Relaxed structures: Pm-3m NbIr3(100) on Fm-3m CaF2(111)

5 cells of NbIr3(100) on 6 of CaF2(111), with [010] along [10-1]; the film is strained by +2.6% and −1.3% in the plane and −0.3% along its normal. The learned potential PET-MAD placed the film on the substrate, for up to three pairs of terminations. DFT then relaxed up to 6 Å on each side of the interface, with the rest of the substrate held and the rest of the film rigid, and the same atoms of each slab alone.

The interface (36 Ca, 72 F, 45 Ir and 15 Nb atoms), relaxed in r2SCAN+rVV10:
168
Lattice="3.8374 0 0 0 19.9395 0 0 0 43.2" pbc="T T F"
F 0.004 0.002 6.995
F 1.923 3.325 6.995
F 0.004 6.649 6.995
F 1.923 9.972 6.995
F 0.004 13.295 6.995
F 1.923 16.618 6.995
Ca 1.921 1.106 7.804
Ca 0.002 4.429 7.804
Ca 1.921 7.752 7.804
Ca 0.002 11.076 7.804
Ca 1.921 14.399 7.804
Ca 0.002 17.722 7.804
F 0.004 2.216 8.594
F 1.923 5.539 8.594
F 0.004 8.862 8.594
F 1.923 12.185 8.594
F 0.004 15.509 8.594
F 1.923 18.832 8.594
F 1.919 1.107 10.137
F 0 4.431 10.137
F 1.919 7.754 10.137
F 0 11.077 10.137
F 1.919 14.4 10.137
F 0 17.724 10.137
Ca 3.834 2.215 10.921
Ca 1.915 5.538 10.921
Ca 3.834 8.861 10.921
Ca 1.915 12.185 10.921
Ca 3.834 15.508 10.921
Ca 1.915 18.831 10.921
F 0 -0.002 11.709
F 1.919 3.322 11.709
F 0 6.645 11.709
F 1.919 9.968 11.709
F 0 13.291 11.709
F 1.919 16.615 11.709
F 0 2.216 13.28
F 1.919 5.539 13.28
F 0 8.862 13.28
F 1.919 12.185 13.28
F 0 15.508 13.28
F 1.919 18.832 13.28
Ca 0 0 14.064
Ca 1.919 3.323 14.064
Ca 0 6.646 14.064
Ca 1.919 9.97 14.064
Ca 0 13.293 14.064
Ca 1.919 16.616 14.064
F 1.919 1.108 14.847
F 0 4.431 14.847
F 1.919 7.754 14.847
F 0 11.077 14.847
F 1.919 14.401 14.847
F 0 17.724 14.847
F 0 0 16.413
F 1.919 3.323 16.413
F 0 6.646 16.413
F 1.919 9.97 16.413
F 0 13.293 16.413
F 1.919 16.616 16.413
Ca 1.919 1.108 17.197
Ca 0 4.431 17.197
Ca 1.919 7.754 17.197
Ca 0 11.077 17.197
Ca 1.919 14.401 17.197
Ca 0 17.724 17.197
F 0 2.216 17.98
F 1.919 5.539 17.98
F 0 8.862 17.98
F 1.919 12.185 17.98
F 0 15.508 17.98
F 1.919 18.832 17.98
F 0.003 11.044 19.528
F 1.988 14.396 19.504
F 0.022 17.778 19.513
F 1.874 1.119 19.59
F 3.809 4.443 19.612
F 1.889 7.716 19.578
Ca 0.089 15.523 20.212
Ca 1.971 12.143 20.288
Ca 1.879 18.835 20.329
Ca 3.795 2.228 20.391
Ca 1.889 5.553 20.42
Ca 3.785 8.863 20.386
F 0.097 13.294 20.989
F 2.046 16.649 20.998
F 1.842 9.94 21.116
F 1.87 3.319 21.231
F 3.74 19.913 21.212
F 3.812 6.683 21.264
F 0.215 15.564 22.418
F 2.16 12.133 22.58
F 3.733 2.142 22.774
F 1.914 5.561 22.821
F 3.671 9.08 22.801
F 1.724 18.658 22.763
Ca 0.169 13.461 23.253
Ca 2.225 16.513 23.354
Ca 1.821 10.096 23.602
Ca 3.457 19.897 23.564
Ca 1.991 3.236 23.661
Ca 3.712 6.619 23.668
F 2.113 14.399 23.951
F 1.47 0.857 24.364
F 0.248 4.406 24.39
F 1.419 8.023 24.456
F 0.552 11.767 24.563
F 0.404 16.639 24.595
Nb 0.924 0.521 26.597
Nb 0.765 4.432 26.596
Nb 0.898 8.318 26.6
Nb 0.805 12.235 26.628
Nb 0.773 16.454 26.642
Ir 2.757 2.464 26.746
Ir 2.746 10.302 26.749
Ir 2.754 14.335 26.675
Ir 2.759 18.446 26.697
Ir 2.774 6.38 26.754
Ir 2.748 12.376 28.538
Ir 0.809 14.375 28.513
Ir 2.744 16.373 28.518
Ir 0.839 18.381 28.531
Ir 2.763 0.44 28.567
Ir 0.841 2.429 28.568
Ir 2.753 4.409 28.585
Ir 0.833 6.392 28.577
Ir 2.757 8.373 28.589
Ir 0.845 10.373 28.572
Nb 0.84 0.426 30.531
Ir 2.756 2.414 30.518
Nb 0.833 4.408 30.541
Ir 2.752 6.396 30.523
Nb 0.839 8.387 30.542
Ir 2.757 10.387 30.514
Nb 0.832 12.384 30.524
Ir 2.747 14.377 30.486
Nb 0.831 16.37 30.516
Ir 2.754 18.364 30.499
Ir 2.753 0.418 32.411
Ir 0.835 2.411 32.421
Ir 2.753 4.406 32.411
Ir 0.835 6.399 32.421
Ir 2.753 8.394 32.411
Ir 0.835 10.387 32.421
Ir 2.753 12.382 32.411
Ir 0.835 14.375 32.421
Ir 2.753 16.37 32.411
Ir 0.835 18.363 32.421
Nb 0.837 0.421 34.449
Ir 2.754 2.411 34.386
Nb 0.837 4.409 34.449
Ir 2.754 6.399 34.386
Nb 0.837 8.397 34.449
Ir 2.754 10.387 34.386
Nb 0.837 12.384 34.449
Ir 2.754 14.375 34.386
Nb 0.837 16.372 34.449
Ir 2.754 18.363 34.386
Ir 2.757 0.416 36.193
Ir 0.837 2.413 36.207
Ir 2.757 4.404 36.193
Ir 0.837 6.401 36.207
Ir 2.757 8.392 36.193
Ir 0.837 10.388 36.207
Ir 2.757 12.38 36.193
Ir 0.837 14.376 36.207
Ir 2.757 16.368 36.193
Ir 0.837 18.364 36.207

The strained slab of Pm-3m NbIr3(100) alone (45 Ir and 15 Nb atoms), relaxed in r2SCAN+rVV10:
60
Lattice="3.8374 0 0 0 19.9395 0 0 0 23.04" pbc="T T F"
Nb 0.829 0.428 6.742
Nb 0.829 4.416 6.742
Nb 0.829 8.403 6.742
Nb 0.829 12.391 6.742
Nb 0.829 16.379 6.742
Ir 2.747 2.42 6.789
Ir 2.747 6.408 6.789
Ir 2.747 10.396 6.789
Ir 2.747 14.384 6.789
Ir 2.747 18.372 6.789
Ir 2.747 0.427 8.631
Ir 0.829 2.421 8.623
Ir 2.747 4.415 8.631
Ir 0.829 6.408 8.623
Ir 2.747 8.402 8.631
Ir 0.829 10.396 8.623
Ir 2.747 12.39 8.631
Ir 0.829 14.384 8.623
Ir 2.747 16.378 8.631
Ir 0.829 18.372 8.623
Nb 0.829 0.427 10.615
Ir 2.748 2.421 10.586
Nb 0.829 4.415 10.615
Ir 2.748 6.409 10.586
Nb 0.829 8.403 10.615
Ir 2.748 10.397 10.586
Nb 0.829 12.391 10.615
Ir 2.748 14.384 10.586
Nb 0.829 16.379 10.615
Ir 2.748 18.372 10.586
Ir 2.747 0.427 12.489
Ir 0.829 2.42 12.499
Ir 2.747 4.415 12.489
Ir 0.829 6.408 12.499
Ir 2.747 8.403 12.489
Ir 0.829 10.396 12.499
Ir 2.747 12.391 12.489
Ir 0.829 14.384 12.499
Ir 2.747 16.379 12.489
Ir 0.829 18.372 12.499
Nb 0.831 0.429 14.527
Ir 2.748 2.42 14.464
Nb 0.831 4.417 14.527
Ir 2.748 6.408 14.464
Nb 0.831 8.405 14.527
Ir 2.748 10.396 14.464
Nb 0.831 12.393 14.527
Ir 2.748 14.384 14.464
Nb 0.831 16.381 14.527
Ir 2.748 18.372 14.464
Ir 2.751 0.425 16.27
Ir 0.831 2.421 16.285
Ir 2.751 4.413 16.27
Ir 0.831 6.409 16.285
Ir 2.751 8.401 16.27
Ir 0.831 10.397 16.285
Ir 2.751 12.389 16.27
Ir 0.831 14.385 16.285
Ir 2.751 16.376 16.27
Ir 0.831 18.373 16.285

The interface (36 Ca, 72 F, 45 Ir and 15 Nb atoms), relaxed in r2SCAN+rVV10:
168
Lattice="3.8374 0 0 0 19.9395 0 0 0 43.2" pbc="T T F"
F 0.004 0.002 7.031
F 1.923 3.325 7.031
F 0.004 6.649 7.031
F 1.923 9.972 7.031
F 0.004 13.295 7.031
F 1.923 16.618 7.031
Ca 1.921 1.106 7.84
Ca 0.002 4.429 7.84
Ca 1.921 7.752 7.84
Ca 0.002 11.076 7.84
Ca 1.921 14.399 7.84
Ca 0.002 17.722 7.84
F 0.004 2.216 8.631
F 1.923 5.539 8.631
F 0.004 8.862 8.631
F 1.923 12.185 8.631
F 0.004 15.509 8.631
F 1.923 18.832 8.631
F 1.919 1.107 10.173
F 0 4.431 10.173
F 1.919 7.754 10.173
F 0 11.077 10.173
F 1.919 14.4 10.173
F 0 17.724 10.173
Ca 3.834 2.215 10.957
Ca 1.915 5.538 10.957
Ca 3.834 8.861 10.957
Ca 1.915 12.185 10.957
Ca 3.834 15.508 10.957
Ca 1.915 18.831 10.957
F 0 -0.002 11.745
F 1.919 3.322 11.745
F 0 6.645 11.745
F 1.919 9.968 11.745
F 0 13.291 11.745
F 1.919 16.615 11.745
F 0 2.216 13.317
F 1.919 5.539 13.317
F 0 8.862 13.317
F 1.919 12.185 13.317
F 0 15.508 13.317
F 1.919 18.832 13.317
Ca 0 0 14.1
Ca 1.919 3.323 14.1
Ca 0 6.646 14.1
Ca 1.919 9.97 14.1
Ca 0 13.293 14.1
Ca 1.919 16.616 14.1
F 1.919 1.108 14.883
F 0 4.431 14.883
F 1.919 7.754 14.883
F 0 11.077 14.883
F 1.919 14.401 14.883
F 0 17.724 14.883
F 0 0 16.45
F 1.919 3.323 16.45
F 0 6.646 16.45
F 1.919 9.97 16.45
F 0 13.293 16.45
F 1.919 16.616 16.45
Ca 1.919 1.108 17.233
Ca 0 4.431 17.233
Ca 1.919 7.754 17.233
Ca 0 11.077 17.233
Ca 1.919 14.401 17.233
Ca 0 17.724 17.233
F 0 2.216 18.017
F 1.919 5.539 18.017
F 0 8.862 18.017
F 1.919 12.185 18.017
F 0 15.508 18.017
F 1.919 18.832 18.017
F 1.92 1.099 19.584
F 0.002 4.431 19.573
F 1.92 7.76 19.589
F 0 11.069 19.584
F 1.919 14.405 19.568
F 0.002 17.734 19.587
Ca 0.001 15.506 20.348
Ca 0.002 2.218 20.363
Ca 1.921 5.535 20.357
Ca 0 8.861 20.371
Ca 1.919 12.192 20.361
Ca 1.921 18.834 20.372
F 1.921 3.327 21.127
F 0.003 6.631 21.144
F 0 13.305 21.12
F 1.921 16.605 21.137
F 0.003 0.007 21.177
F 1.919 9.978 21.17
F 0.003 2.29 22.691
F 1.924 5.522 22.705
F 0.001 8.804 22.707
F 1.917 12.272 22.68
F 0.005 15.503 22.689
F 1.923 18.773 22.713
Ca 0.004 0.006 23.51
Ca 1.922 3.31 23.476
Ca 0.005 6.644 23.485
Ca 1.916 9.985 23.489
Ca 0 13.292 23.472
Ca 1.925 16.605 23.466
F 3.832 11.079 24.04
F 1.922 1.101 24.071
F 0.009 4.496 24.322
F 1.924 7.695 24.282
F 1.925 14.462 24.295
F 0.008 17.648 24.294
Ir 0.051 5.091 26.592
Ir 1.974 7.142 26.594
Ir 1.973 15 26.598
Ir 0.051 17.069 26.591
Ir 0.051 1.111 26.689
Ir 1.97 3.069 26.7
Ir 0.053 9.095 26.681
Ir 1.969 11.084 26.701
Ir 0.052 13.054 26.722
Ir 1.97 19.095 26.666
Nb 1.97 5.122 28.34
Nb 1.969 17.047 28.329
Nb 1.971 1.096 28.421
Nb 1.971 9.069 28.404
Nb 1.972 13.091 28.438
Ir 0.052 3.114 28.508
Ir 0.049 7.046 28.469
Ir 0.054 11.07 28.514
Ir 0.049 15.113 28.468
Ir 0.051 19.042 28.502
Ir 0.051 1.107 30.438
Ir 1.971 3.107 30.446
Ir 0.052 5.096 30.44
Ir 1.97 7.085 30.438
Ir 0.052 9.074 30.44
Ir 1.971 11.076 30.445
Ir 0.051 13.08 30.441
Ir 1.97 15.071 30.438
Ir 0.052 17.06 30.438
Ir 1.97 19.046 30.443
Nb 1.972 1.109 32.305
Nb 1.972 5.097 32.305
Nb 1.972 9.085 32.305
Nb 1.972 13.073 32.305
Nb 1.972 17.061 32.305
Ir 0.051 3.101 32.358
Ir 0.051 7.089 32.358
Ir 0.051 11.077 32.358
Ir 0.051 15.065 32.358
Ir 0.051 19.053 32.358
Ir 0.052 1.108 34.31
Ir 1.971 3.098 34.322
Ir 0.052 5.096 34.31
Ir 1.971 7.086 34.322
Ir 0.052 9.084 34.31
Ir 1.971 11.074 34.322
Ir 0.052 13.072 34.31
Ir 1.971 15.062 34.322
Ir 0.052 17.06 34.31
Ir 1.971 19.049 34.322
Nb 1.974 1.108 36.178
Ir 0.054 3.099 36.173
Nb 1.974 5.096 36.178
Ir 0.054 7.087 36.173
Nb 1.974 9.084 36.178
Ir 0.054 11.075 36.173
Nb 1.974 13.071 36.178
Ir 0.054 15.063 36.173
Nb 1.974 17.059 36.178
Ir 0.054 19.051 36.173

The strained slab of Pm-3m NbIr3(100) alone (45 Ir and 15 Nb atoms), relaxed in r2SCAN+rVV10:
60
Lattice="3.8374 0 0 0 19.9395 0 0 0 23.04" pbc="T T F"
Ir 0.058 1.115 6.769
Ir 1.976 3.109 6.769
Ir 0.058 5.103 6.769
Ir 1.976 7.097 6.769
Ir 0.058 9.091 6.769
Ir 1.976 11.085 6.769
Ir 0.058 13.079 6.769
Ir 1.977 15.073 6.769
Ir 0.058 17.067 6.769
Ir 1.976 19.061 6.769
Nb 1.977 1.116 8.492
Nb 1.977 5.104 8.492
Nb 1.977 9.091 8.492
Nb 1.977 13.079 8.492
Nb 1.977 17.067 8.492
Ir 0.057 3.11 8.607
Ir 0.057 7.097 8.607
Ir 0.057 11.085 8.607
Ir 0.057 15.073 8.607
Ir 0.057 19.061 8.607
Ir 0.058 1.115 10.545
Ir 1.976 3.109 10.549
Ir 0.058 5.103 10.545
Ir 1.976 7.097 10.548
Ir 0.058 9.091 10.545
Ir 1.976 11.085 10.549
Ir 0.058 13.079 10.545
Ir 1.976 15.073 10.548
Ir 0.057 17.067 10.545
Ir 1.976 19.061 10.549
Nb 1.977 1.116 12.413
Nb 1.977 5.104 12.413
Nb 1.977 9.092 12.413
Nb 1.977 13.08 12.413
Nb 1.977 17.068 12.413
Ir 0.056 3.109 12.466
Ir 0.056 7.096 12.466
Ir 0.056 11.084 12.466
Ir 0.056 15.072 12.466
Ir 0.056 19.06 12.466
Ir 0.058 1.116 14.418
Ir 1.977 3.105 14.429
Ir 0.058 5.104 14.418
Ir 1.977 7.093 14.429
Ir 0.058 9.092 14.418
Ir 1.977 11.081 14.429
Ir 0.058 13.079 14.418
Ir 1.977 15.069 14.429
Ir 0.058 17.067 14.418
Ir 1.977 19.057 14.429
Nb 1.979 1.115 16.286
Ir 0.059 3.106 16.28
Nb 1.979 5.103 16.286
Ir 0.059 7.094 16.28
Nb 1.979 9.091 16.286
Ir 0.059 11.082 16.28
Nb 1.979 13.079 16.286
Ir 0.059 15.07 16.28
Nb 1.979 17.067 16.286
Ir 0.059 19.058 16.28
